Relaxed structures from a DFT study of S substituting for Si at the coincidence interface of Si-terminated CoSi2(111) with two sheets of graphene

They can include metastable forms and reference structures, such as a clean host or a free molecule. Learned potentials proposed many of the starting structures, and made any amorphous part.

A periodic cell (Co32SSi63), relaxed in r2SCAN+rVV10:
96
Lattice="10.6141 0 0 0 10.6141 0 0 0 10.6141" pbc="T T T"
Co 10.597 5.293 0.005
Co 2.663 7.974 0.004
Co 5.363 0.057 0.058
Co 7.898 2.593 0.058
Si 1.324 1.325 1.325
Si 3.887 1.327 1.327
S 6.633 1.323 1.32
Si 9.373 1.33 1.328
Si 1.322 3.986 1.327
Si 3.989 3.967 1.316
Si 9.274 3.967 1.331
Si 6.63 4.071 1.327
Si 1.325 6.631 1.324
Si 3.971 6.636 1.328
Si 6.631 6.632 1.323
Si 9.287 6.636 1.328
Si 6.629 9.198 1.328
Si 1.322 9.285 1.327
Si 3.988 9.295 1.331
Si 9.274 9.294 1.316
Co 7.897 0.059 2.592
Co 5.365 2.591 2.59
Co 2.664 5.292 2.647
Co 10.597 7.974 2.647
Co 0.008 2.663 2.662
Co 7.965 5.318 2.66
Co 5.294 7.949 2.661
Co 2.639 10.605 2.661
Si 1.323 1.329 3.985
Si 3.989 1.317 3.966
Si 9.274 1.334 3.965
Si 1.332 3.984 3.983
Si 4.006 3.952 3.951
Si 6.639 3.967 3.966
Si 9.289 3.989 3.988
Si 1.323 6.635 3.97
Si 3.971 6.623 3.984
Si 6.63 6.636 3.985
Si 9.291 6.639 3.983
Si 1.317 9.279 3.983
Si 3.969 9.282 3.989
Si 6.623 9.295 3.965
Si 9.254 9.319 3.952
Si 6.629 1.329 4.071
Co 10.596 0.007 5.292
Co 2.664 2.647 5.293
Co 7.966 2.662 5.316
Co 0.001 5.312 5.311
Co 5.311 5.292 5.292
Co 2.645 7.956 5.311
Co 7.951 7.974 5.292
Co 5.296 10.605 5.316
Si 1.324 1.325 6.63
Si 3.973 1.329 6.635
Si 6.632 1.325 6.631
Si 9.286 1.33 6.635
Si 1.322 3.971 6.635
Si 3.972 3.984 6.623
Si 6.63 3.985 6.634
Si 9.291 3.984 6.638
Si 1.325 6.631 6.63
Si 3.987 6.635 6.633
Si 6.631 6.632 6.631
Si 9.271 6.635 6.634
Si 1.323 9.301 6.634
Si 3.972 9.279 6.637
Si 6.629 9.286 6.634
Si 9.291 9.279 6.623
Co 5.295 2.662 7.949
Co 7.966 10.605 7.949
Co 2.663 0.007 7.973
Co 10.598 2.647 7.973
Co 2.646 5.312 7.955
Co 7.952 5.293 7.973
Co 0.002 7.955 7.953
Co 5.309 7.974 7.972
Si 6.629 1.328 9.197
Si 1.322 1.329 9.284
Si 3.989 1.333 9.295
Si 9.275 1.317 9.294
Si 1.317 3.984 9.278
Si 3.969 3.989 9.281
Si 6.624 3.967 9.294
Si 9.253 3.953 9.317
Si 1.322 6.635 9.299
Si 3.972 6.639 9.278
Si 6.63 6.636 9.283
Si 9.291 6.624 9.278
Si 1.331 9.279 9.278
Si 4.005 9.318 9.317
Si 6.639 9.295 9.294
Si 9.291 9.281 9.28
Co 2.64 2.662 10.605
Co 5.296 5.318 10.605
Co 7.966 7.95 10.604
Co 0.006 10.606 10.605

A periodic cell (C84Co36SSi71), relaxed in r2SCAN+rVV10 with the first 69 atoms held:
192
Lattice="5.6295 9.7506 0 -11.259 0 0 0 0 20.6422" pbc="T T T"
C -9.938 0.454 15.361
C -2.432 0.453 15.366
C -4.844 0.918 15.366
C -1.091 0.918 15.361
C -7.257 1.382 15.364
C -3.504 1.382 15.369
C -9.669 1.847 15.358
C -5.916 1.847 15.364
C -8.33 2.31 15.364
C -0.823 2.311 15.358
C -3.235 2.775 15.366
C 0.517 2.775 15.361
C -5.648 3.239 15.358
C -1.894 3.239 15.364
C -8.061 3.704 15.366
C -4.308 3.704 15.361
C -6.72 4.168 15.361
C 0.786 4.169 15.366
C -1.627 4.632 15.364
C 2.126 4.632 15.369
C -4.04 5.097 15.358
C -0.287 5.098 15.364
C -6.452 5.561 15.358
C -2.7 5.56 15.364
C -5.112 6.025 15.361
C 2.394 6.025 15.366
C -0.019 6.489 15.358
C 3.735 6.489 15.364
C -2.432 6.954 15.366
C 1.321 6.954 15.361
C -4.844 7.419 15.366
C -1.091 7.419 15.361
C -3.504 7.883 15.369
C 4.002 7.883 15.364
C -5.916 8.348 15.364
C 1.59 8.347 15.358
C -0.823 8.812 15.358
C 2.929 8.811 15.364
C -3.236 9.276 15.366
C 0.517 9.275 15.361
C -1.895 9.74 15.364
C 5.611 9.74 15.358
Si -9.134 0.296 18.769
Si -5.378 0.299 18.769
Si -1.629 0.3 18.769
Si -3.504 3.547 18.769
Si 0.252 3.55 18.769
Si -7.258 3.551 18.769
Si -5.378 6.8 18.769
Si -1.629 6.801 18.769
Si 2.125 6.797 18.769
Co -9.133 2.464 19.424
Co -5.382 2.466 19.424
Co -1.626 2.467 19.424
Co -7.255 5.717 19.424
Co -3.503 5.714 19.424
Co 0.248 5.716 19.424
Co -5.382 8.966 19.424
Co -1.626 8.968 19.424
Co 2.126 8.964 19.424
Si -7.257 1.382 20.189
Si -3.504 1.382 20.186
Si 0.249 1.382 20.189
Si -5.38 4.632 20.189
Si -1.627 4.632 20.189
Si 2.126 4.632 20.186
Si -3.504 7.883 20.186
Si 0.249 7.883 20.189
Si 4.002 7.883 20.189
Si -9.135 2.464 1.069
Si -5.382 2.463 1.07
Si -1.629 2.464 1.07
Si -7.258 5.715 1.068
Si -3.505 5.714 1.067
Si 0.247 5.715 1.068
Si -5.383 8.965 1.067
Si -1.629 8.965 1.067
Si 2.124 8.965 1.07
Co -7.259 1.38 1.846
Co -3.505 1.381 1.848
Co 0.248 1.38 1.846
Co -5.381 4.631 1.847
Co -1.629 4.632 1.847
Co 2.125 4.631 1.839
Co -3.505 7.881 1.83
Co 0.247 7.882 1.846
Co 4.002 7.881 1.847
Si -9.135 0.294 2.583
Si -5.381 0.298 2.587
Si -1.629 0.298 2.587
Si -7.259 3.549 2.582
Si -3.505 3.547 2.588
Si 0.249 3.548 2.582
Si -5.378 6.8 2.583
Si -1.632 6.8 2.583
Si 2.124 6.797 2.582
Si -7.27 1.372 4.147
Si 0.239 1.372 4.147
Si -5.393 4.622 4.148
Si -1.637 4.622 4.147
Si 2.114 4.622 4.133
Si -3.515 7.872 4.118
Si 0.238 7.87 4.147
Si 3.991 7.87 4.147
Si -3.516 1.371 4.158
Co -9.145 0.283 4.885
Co -5.402 0.283 4.891
Co -1.63 0.282 4.892
Co -7.271 3.539 4.886
Co -3.515 3.548 4.893
Co 0.24 3.539 4.886
Co -5.387 6.791 4.885
Co -1.644 6.791 4.885
Co 2.114 6.786 4.885
Si -7.274 5.701 5.649
Si 0.243 5.701 5.65
Si -9.145 2.461 5.65
Si -5.389 2.453 5.657
Si -1.641 2.453 5.657
Si -3.515 5.709 5.671
Si -5.388 8.953 5.671
Si -1.643 8.953 5.671
Si 2.114 8.958 5.656
Si -9.144 0.34 7.138
Si -5.437 6.761 7.138
Si -1.593 6.76 7.138
Si -5.432 0.265 7.197
Si -1.599 0.263 7.198
Si -7.269 3.537 7.188
Si 0.239 3.538 7.189
Si -3.514 3.583 7.199
Si 2.116 6.786 7.188
Co -9.145 2.447 7.946
Co -5.384 2.449 7.935
Co -1.647 2.448 7.935
Co -7.263 5.705 7.946
Co 0.233 5.706 7.946
Co 2.113 8.963 7.934
Co -3.515 5.806 7.976
Co -5.302 8.901 7.975
Co -1.729 8.902 7.976
Si -7.252 1.374 8.584
Si -3.516 1.37 8.563
Si 0.221 1.373 8.578
Si -5.386 4.605 8.578
Si -1.644 4.603 8.583
Si 2.113 4.62 8.6
Si 0.247 7.883 8.576
Si 3.979 7.882 8.582
S -3.516 7.87 8.751
C -6.199 0.429 11.996
C -2.446 0.43 11.997
C -8.612 0.894 11.999
C -4.859 0.894 11.997
C -7.271 1.358 11.994
C 0.235 1.358 12.004
C -9.684 1.823 12.005
C -2.178 1.823 11.999
C -4.591 2.287 11.999
C -0.838 2.287 12.003
C -7.003 2.752 11.999
C -3.25 2.751 11.997
C -5.663 3.215 12.003
C 1.844 3.215 12.002
C -8.075 3.68 12.001
C -0.569 3.679 11.998
C -2.983 4.144 11.996
C 0.771 4.144 12
C -5.395 4.608 12.004
C -1.642 4.608 11.994
C -7.807 5.073 12.002
C -4.054 5.073 12.001
C -6.467 5.537 12.004
C 1.038 5.537 12.002
C -1.373 6.002 11.999
C 2.379 6.001 12
C -3.786 6.466 12.001
C -0.033 6.465 12.005
C -6.198 6.929 11.999
C -2.446 6.93 12
C -4.859 7.394 12
C 2.647 7.394 11.998
C 0.235 7.858 12.004
C 3.988 7.858 11.994
C -2.178 8.323 12.001
C 1.576 8.323 12.002
C -4.591 8.787 12.001
C -0.838 8.787 12.002
C -3.25 9.251 12
C 4.256 9.252 11.996
C 1.844 9.715 11.998
C 5.596 9.715 12.002

A periodic cell (C84Co36SSi71), relaxed in r2SCAN+rVV10 with the first 69 atoms held:
192
Lattice="5.6295 9.7506 0 -11.259 0 0 0 0 20.6422" pbc="T T T"
C -9.938 0.454 15.361
C -2.432 0.453 15.366
C -4.844 0.918 15.366
C -1.091 0.918 15.361
C -7.257 1.382 15.364
C -3.504 1.382 15.369
C -9.669 1.847 15.358
C -5.916 1.847 15.364
C -8.33 2.31 15.364
C -0.823 2.311 15.358
C -3.235 2.775 15.366
C 0.517 2.775 15.361
C -5.648 3.239 15.358
C -1.894 3.239 15.364
C -8.061 3.704 15.366
C -4.308 3.704 15.361
C -6.72 4.168 15.361
C 0.786 4.169 15.366
C -1.627 4.632 15.364
C 2.126 4.632 15.369
C -4.04 5.097 15.358
C -0.287 5.098 15.364
C -6.452 5.561 15.358
C -2.7 5.56 15.364
C -5.112 6.025 15.361
C 2.394 6.025 15.366
C -0.019 6.489 15.358
C 3.735 6.489 15.364
C -2.432 6.954 15.366
C 1.321 6.954 15.361
C -4.844 7.419 15.366
C -1.091 7.419 15.361
C -3.504 7.883 15.369
C 4.002 7.883 15.364
C -5.916 8.348 15.364
C 1.59 8.347 15.358
C -0.823 8.812 15.358
C 2.929 8.811 15.364
C -3.236 9.276 15.366
C 0.517 9.275 15.361
C -1.895 9.74 15.364
C 5.611 9.74 15.358
Si -9.134 0.296 18.769
Si -5.378 0.299 18.769
Si -1.629 0.3 18.769
Si -3.504 3.547 18.769
Si 0.252 3.55 18.769
Si -7.258 3.551 18.769
Si -5.378 6.8 18.769
Si -1.629 6.801 18.769
Si 2.125 6.797 18.769
Co -9.133 2.464 19.424
Co -5.382 2.466 19.424
Co -1.626 2.467 19.424
Co -7.255 5.717 19.424
Co -3.503 5.714 19.424
Co 0.248 5.716 19.424
Co -5.382 8.966 19.424
Co -1.626 8.968 19.424
Co 2.126 8.964 19.424
Si -7.257 1.382 20.189
Si -3.504 1.382 20.186
Si 0.249 1.382 20.189
Si -5.38 4.632 20.189
Si -1.627 4.632 20.189
Si 2.126 4.632 20.186
Si -3.504 7.883 20.186
Si 0.249 7.883 20.189
Si 4.002 7.883 20.189
Si -9.135 2.464 1.068
Si -5.382 2.464 1.068
Si -1.629 2.464 1.067
Si -7.258 5.716 1.069
Si -3.505 5.714 1.067
Si 0.248 5.715 1.067
Si -5.383 8.964 1.07
Si -1.629 8.965 1.069
Si 2.125 8.963 1.07
Co -7.258 1.382 1.841
Co -3.504 1.381 1.845
Co 0.247 1.382 1.846
Co -5.381 4.632 1.847
Co -1.629 4.631 1.832
Co 2.124 4.632 1.844
Co -3.505 7.881 1.844
Co 0.248 7.881 1.846
Co 4.001 7.881 1.851
Si -9.134 0.298 2.582
Si -5.382 0.298 2.582
Si -1.628 0.298 2.588
Si -7.258 3.547 2.582
Si -3.502 3.549 2.583
Si 0.245 3.55 2.583
Si -5.381 6.799 2.587
Si -1.629 6.795 2.583
Si 2.125 6.798 2.587
Si -7.268 1.372 4.134
Si -3.516 1.372 4.146
Si 0.239 1.372 4.147
Si -5.391 4.62 4.147
Si -1.638 4.622 4.119
Si 2.115 4.62 4.146
Si -3.514 7.873 4.146
Si 0.236 7.873 4.147
Si 3.991 7.872 4.159
Co -9.142 0.289 4.886
Co -5.394 0.289 4.885
Co -1.639 0.299 4.893
Co -7.268 3.536 4.885
Co -3.51 3.54 4.884
Co 0.233 3.541 4.885
Co -5.382 6.783 4.892
Co -1.639 6.784 4.885
Co 2.105 6.783 4.891
Si -9.139 2.451 5.649
Si -5.398 2.452 5.649
Si -1.638 2.46 5.672
Si -7.268 5.708 5.656
Si -3.511 5.703 5.671
Si 0.234 5.703 5.671
Si -5.394 8.954 5.657
Si -1.638 8.962 5.65
Si 2.117 8.954 5.656
Si -3.56 3.51 7.137
Si 0.285 3.511 7.137
Si -1.639 6.841 7.136
Si -9.142 0.288 7.189
Si -5.393 0.288 7.188
Si -1.638 0.333 7.199
Si -7.267 3.535 7.188
Si -5.351 6.765 7.198
Si 2.075 6.765 7.197
Co -9.149 2.456 7.946
Co -5.387 2.456 7.946
Co -7.268 5.713 7.934
Co -5.4 8.949 7.935
Co -1.638 8.948 7.947
Co 2.122 8.949 7.935
Co -1.638 2.558 7.978
Co -3.425 5.651 7.977
Co 0.147 5.652 7.977
Si -7.269 1.37 8.608
Si -3.51 1.355 8.577
Si 0.233 1.354 8.578
Si -5.403 4.632 8.577
Si 2.125 4.633 8.575
Si -3.532 7.874 8.577
Si 0.254 7.874 8.578
Si 3.99 7.87 8.571
S -1.639 4.62 8.757
C -6.201 0.444 11.997
C -2.449 0.445 11.998
C -8.615 0.909 11.996
C -4.861 0.909 11.998
C -7.274 1.374 11.993
C 0.232 1.374 12.004
C -9.686 1.838 12.002
C -2.181 1.838 12.002
C -4.594 2.302 12.001
C -0.841 2.303 12.006
C -7.006 2.767 11.996
C -3.253 2.767 12.003
C -5.666 3.23 12.003
C 1.841 3.23 12.001
C -8.078 3.695 11.998
C -0.572 3.695 12.008
C -2.985 4.16 12.008
C 0.768 4.159 12.003
C -5.397 4.624 12.004
C -1.644 4.624 12.012
C -7.81 5.089 11.999
C -4.056 5.088 12.006
C -6.47 5.553 12.001
C 1.036 5.552 12.002
C -1.376 6.017 12.008
C 2.376 6.017 11.997
C -3.789 6.481 12.002
C -0.036 6.48 12.006
C -6.201 6.945 11.995
C -2.448 6.945 12.003
C -4.861 7.409 11.998
C 2.644 7.41 11.995
C 0.232 7.874 12.004
C 3.985 7.874 11.99
C -2.18 8.339 12.001
C 1.573 8.338 12.002
C -4.594 8.802 11.999
C -0.841 8.803 12.003
C -3.253 9.267 11.998
C 4.254 9.267 11.995
C 1.841 9.731 11.999
C 5.593 9.731 12.001

A periodic cell (C84Co36SSi71), relaxed in r2SCAN+rVV10 with the first 69 atoms held:
192
Lattice="5.6295 9.7506 0 -11.259 0 0 0 0 20.6422" pbc="T T T"
C -9.938 0.454 15.361
C -2.432 0.453 15.366
C -4.844 0.918 15.366
C -1.091 0.918 15.361
C -7.257 1.382 15.364
C -3.504 1.382 15.369
C -9.669 1.847 15.358
C -5.916 1.847 15.364
C -8.33 2.31 15.364
C -0.823 2.311 15.358
C -3.235 2.775 15.366
C 0.517 2.775 15.361
C -5.648 3.239 15.358
C -1.894 3.239 15.364
C -8.061 3.704 15.366
C -4.308 3.704 15.361
C -6.72 4.168 15.361
C 0.786 4.169 15.366
C -1.627 4.632 15.364
C 2.126 4.632 15.369
C -4.04 5.097 15.358
C -0.287 5.098 15.364
C -6.452 5.561 15.358
C -2.7 5.56 15.364
C -5.112 6.025 15.361
C 2.394 6.025 15.366
C -0.019 6.489 15.358
C 3.735 6.489 15.364
C -2.432 6.954 15.366
C 1.321 6.954 15.361
C -4.844 7.419 15.366
C -1.091 7.419 15.361
C -3.504 7.883 15.369
C 4.002 7.883 15.364
C -5.916 8.348 15.364
C 1.59 8.347 15.358
C -0.823 8.812 15.358
C 2.929 8.811 15.364
C -3.236 9.276 15.366
C 0.517 9.275 15.361
C -1.895 9.74 15.364
C 5.611 9.74 15.358
Si -9.134 0.296 18.769
Si -5.378 0.299 18.769
Si -1.629 0.3 18.769
Si -3.504 3.547 18.769
Si 0.252 3.55 18.769
Si -7.258 3.551 18.769
Si -5.378 6.8 18.769
Si -1.629 6.801 18.769
Si 2.125 6.797 18.769
Co -9.133 2.464 19.424
Co -5.382 2.466 19.424
Co -1.626 2.467 19.424
Co -7.255 5.717 19.424
Co -3.503 5.714 19.424
Co 0.248 5.716 19.424
Co -5.382 8.966 19.424
Co -1.626 8.968 19.424
Co 2.126 8.964 19.424
Si -7.257 1.382 20.189
Si -3.504 1.382 20.186
Si 0.249 1.382 20.189
Si -5.38 4.632 20.189
Si -1.627 4.632 20.189
Si 2.126 4.632 20.186
Si -3.504 7.883 20.186
Si 0.249 7.883 20.189
Si 4.002 7.883 20.189
Si -9.134 2.463 1.068
Si -5.382 2.463 1.067
Si -1.628 2.463 1.068
Si -7.257 5.714 1.067
Si -3.504 5.713 1.067
Si 0.248 5.714 1.069
Si -5.382 8.963 1.069
Si -1.627 8.963 1.07
Si 2.124 8.962 1.07
Co -7.256 1.38 1.847
Co -3.505 1.38 1.844
Co 0.249 1.38 1.841
Co -5.38 4.63 1.832
Co -1.628 4.63 1.846
Co 2.127 4.63 1.845
Co -3.504 7.879 1.844
Co 4.002 7.879 1.846
Co 0.249 7.88 1.85
Si -9.135 0.296 2.582
Si -5.38 0.296 2.588
Si -1.627 0.297 2.582
Si -7.254 3.548 2.583
Si -3.507 3.548 2.583
Si 0.25 3.546 2.581
Si -5.38 6.793 2.583
Si -1.628 6.797 2.587
Si 2.125 6.797 2.587
Si -7.267 1.369 4.147
Si -3.512 1.369 4.146
Si 0.24 1.369 4.134
Si -5.389 4.619 4.119
Si -1.636 4.617 4.147
Si 2.117 4.617 4.146
Si -3.515 7.87 4.145
Si 3.994 7.87 4.147
Si 0.24 7.869 4.159
Co -9.145 0.285 4.885
Co -5.389 0.295 4.892
Co -1.634 0.286 4.886
Co -7.261 3.537 4.885
Co -3.517 3.538 4.885
Co 0.24 3.533 4.885
Co -5.39 6.781 4.885
Co -1.647 6.78 4.891
Co 2.126 6.779 4.892
Si -9.149 2.448 5.649
Si -1.63 2.448 5.649
Si -5.388 2.456 5.671
Si -7.262 5.699 5.671
Si -3.517 5.7 5.671
Si 0.24 5.705 5.656
Si 2.114 8.95 5.657
Si -5.389 8.959 5.65
Si -1.634 8.95 5.656
Si -7.311 3.505 7.137
Si -3.465 3.508 7.137
Si -5.39 6.838 7.137
Si -9.142 0.284 7.188
Si -5.389 0.33 7.198
Si -1.634 0.284 7.188
Si 0.241 3.532 7.188
Si -1.676 6.76 7.197
Si 2.158 6.761 7.198
Co -9.137 2.452 7.945
Co -1.64 2.452 7.945
Co 0.24 5.709 7.934
Co -5.389 8.944 7.947
Co -1.627 8.945 7.934
Co 2.109 8.944 7.934
Co -5.387 2.553 7.977
Co -7.176 5.646 7.975
Co -3.603 5.649 7.976
Si -3.517 1.349 8.576
Si -7.26 1.351 8.584
Si 0.24 1.366 8.601
Si -1.626 4.629 8.583
Si 2.105 4.628 8.576
Si -3.496 7.871 8.577
Si 0.24 7.866 8.564
Si 3.977 7.87 8.584
S -5.389 4.616 8.75
C -6.226 0.42 11.997
C -2.473 0.421 11.997
C -8.639 0.885 11.996
C -4.886 0.885 11.999
C -7.298 1.35 11.994
C 0.208 1.35 12.001
C -9.711 1.814 12.001
C -2.205 1.815 12
C -4.618 2.279 12.005
C -0.865 2.279 12.001
C -7.03 2.743 12.003
C -3.278 2.743 12.002
C -5.69 3.207 12.014
C 1.817 3.207 11.999
C -8.102 3.671 12.003
C -0.596 3.671 11.996
C -3.01 4.136 12.003
C 0.744 4.135 11.997
C -5.422 4.6 12.021
C -1.669 4.6 11.994
C -7.834 5.065 12.005
C -4.082 5.064 12.014
C -6.494 5.528 12.014
C 1.011 5.528 11.998
C -1.4 5.993 11.997
C 2.352 5.993 11.999
C -3.813 6.456 12.005
C -0.06 6.456 12
C -6.226 6.92 12.003
C -2.473 6.921 11.999
C -4.886 7.385 12.002
C 2.62 7.386 11.997
C 0.208 7.85 12.001
C 3.961 7.85 11.994
C -2.205 8.315 11.999
C 1.548 8.314 12
C -4.618 8.778 11.999
C -0.865 8.779 12.001
C -3.278 9.243 11.997
C 4.229 9.244 11.996
C 1.817 9.707 11.998
C 5.569 9.707 12.001

A periodic cell (C84Co36SSi71), relaxed in r2SCAN+rVV10 with the first 69 atoms held:
192
Lattice="5.6295 9.7506 0 -11.259 0 0 0 0 20.6422" pbc="T T T"
C -9.938 0.454 15.361
C -2.432 0.453 15.366
C -4.844 0.918 15.366
C -1.091 0.918 15.361
C -7.257 1.382 15.364
C -3.504 1.382 15.369
C -9.669 1.847 15.358
C -5.916 1.847 15.364
C -8.33 2.31 15.364
C -0.823 2.311 15.358
C -3.235 2.775 15.366
C 0.517 2.775 15.361
C -5.648 3.239 15.358
C -1.894 3.239 15.364
C -8.061 3.704 15.366
C -4.308 3.704 15.361
C -6.72 4.168 15.361
C 0.786 4.169 15.366
C -1.627 4.632 15.364
C 2.126 4.632 15.369
C -4.04 5.097 15.358
C -0.287 5.098 15.364
C -6.452 5.561 15.358
C -2.7 5.56 15.364
C -5.112 6.025 15.361
C 2.394 6.025 15.366
C -0.019 6.489 15.358
C 3.735 6.489 15.364
C -2.432 6.954 15.366
C 1.321 6.954 15.361
C -4.844 7.419 15.366
C -1.091 7.419 15.361
C -3.504 7.883 15.369
C 4.002 7.883 15.364
C -5.916 8.348 15.364
C 1.59 8.347 15.358
C -0.823 8.812 15.358
C 2.929 8.811 15.364
C -3.236 9.276 15.366
C 0.517 9.275 15.361
C -1.895 9.74 15.364
C 5.611 9.74 15.358
Si -9.134 0.296 18.769
Si -5.378 0.299 18.769
Si -1.629 0.3 18.769
Si -3.504 3.547 18.769
Si 0.252 3.55 18.769
Si -7.258 3.551 18.769
Si -5.378 6.8 18.769
Si -1.629 6.801 18.769
Si 2.125 6.797 18.769
Co -9.133 2.464 19.424
Co -5.382 2.466 19.424
Co -1.626 2.467 19.424
Co -7.255 5.717 19.424
Co -3.503 5.714 19.424
Co 0.248 5.716 19.424
Co -5.382 8.966 19.424
Co -1.626 8.968 19.424
Co 2.126 8.964 19.424
Si -7.257 1.382 20.189
Si -3.504 1.382 20.186
Si 0.249 1.382 20.189
Si -5.38 4.632 20.189
Si -1.627 4.632 20.189
Si 2.126 4.632 20.186
Si -3.504 7.883 20.186
Si 0.249 7.883 20.189
Si 4.002 7.883 20.189
Si -9.135 2.462 1.064
Si -5.377 2.467 1.069
Si -1.634 2.467 1.07
Si -7.251 5.709 1.068
Si -3.505 5.706 1.07
Si 0.24 5.709 1.068
Si -5.381 8.965 1.064
Si -1.63 8.965 1.064
Si 2.124 8.972 1.068
Co -7.256 1.381 1.839
Co 0.246 1.381 1.839
Co 2.124 4.629 1.837
Co -3.505 7.879 1.837
Co 0.247 7.881 1.839
Co 4.002 7.881 1.839
Co -3.505 1.388 1.855
Co -5.375 4.626 1.858
Co -1.636 4.626 1.859
Si -9.135 0.296 2.571
Si -5.382 0.297 2.575
Si -1.627 0.297 2.575
Si -7.259 3.546 2.575
Si -3.506 3.546 2.648
Si 0.249 3.546 2.575
Si -5.38 6.798 2.574
Si -1.629 6.799 2.575
Si 2.125 6.797 2.563
Si -7.275 1.365 4.135
Si 0.244 1.365 4.135
Si 2.114 4.62 4.137
Si -3.515 7.877 4.134
Si 0.239 7.869 4.139
Si 3.989 7.869 4.138
Si -3.515 1.378 4.151
Si -5.385 4.615 4.153
Si -1.645 4.616 4.154
Co -9.145 0.286 4.872
Co -5.394 0.281 4.876
Co -1.638 0.28 4.875
Co -7.275 3.536 4.876
Co 0.243 3.537 4.876
Co -5.396 6.79 4.875
Co -1.635 6.79 4.876
Co 2.113 6.785 4.854
Co -3.515 3.535 4.988
Si -5.448 2.42 5.62
Si -1.582 2.419 5.619
Si -7.274 5.705 5.647
Si 0.243 5.705 5.648
Si -3.516 5.768 5.618
Si 2.114 8.946 5.646
Si -9.145 2.447 5.651
Si -5.388 8.955 5.651
Si -1.643 8.955 5.651
Si 2.115 6.784 7.148
Si -9.144 0.284 7.173
Si -5.382 0.295 7.182
Si -1.648 0.293 7.182
Si -7.254 3.537 7.183
S -3.513 3.534 7.166
Si 0.224 3.538 7.183
Si -5.388 6.771 7.182
Si -1.642 6.77 7.183
Co -9.146 2.451 7.928
Co -5.313 2.496 7.923
Co -1.717 2.494 7.921
Co -3.516 5.609 7.92
Co -7.287 5.71 7.935
Co 0.255 5.71 7.938
Co -5.393 8.949 7.929
Co -1.637 8.949 7.928
Co 2.113 8.928 7.934
Si -7.229 1.39 8.564
Si 0.196 1.39 8.559
Si 2.114 4.614 8.58
Si -3.516 7.819 8.557
Si 0.235 7.868 8.581
Si 3.991 7.868 8.586
Si -3.516 1.261 8.688
Si -5.482 4.668 8.69
Si -1.551 4.668 8.695
C -6.29 0.423 11.997
C -2.537 0.424 12.003
C -8.703 0.888 11.991
C -4.95 0.888 12.003
C -7.362 1.352 11.991
C 0.144 1.352 12
C -9.774 1.817 11.997
C -2.268 1.817 12.007
C -4.682 2.281 12.01
C -0.929 2.281 12.005
C -7.094 2.746 12
C -3.341 2.746 12.009
C -5.754 3.209 12.011
C 1.753 3.209 11.999
C -8.166 3.674 12.001
C -0.66 3.673 12.002
C -3.074 4.138 12.008
C 0.68 4.138 12
C -5.486 4.603 12.013
C -1.733 4.602 12
C -7.898 5.067 12.005
C -4.145 5.067 12.011
C -6.559 5.532 12.011
C 0.948 5.531 12.002
C -1.464 5.996 12.001
C 2.288 5.995 12.001
C -3.877 6.459 12.002
C -0.124 6.459 12.004
C -6.29 6.923 12
C -2.537 6.924 11.998
C -4.949 7.388 11.998
C 2.556 7.388 11.998
C 0.144 7.853 12.003
C 3.897 7.853 11.993
C -2.269 8.318 11.996
C 1.485 8.317 12.003
C -4.682 8.781 11.995
C -0.929 8.782 12.001
C -3.341 9.246 11.992
C 4.166 9.246 11.997
C 1.753 9.71 12.004
C 5.505 9.709 11.999
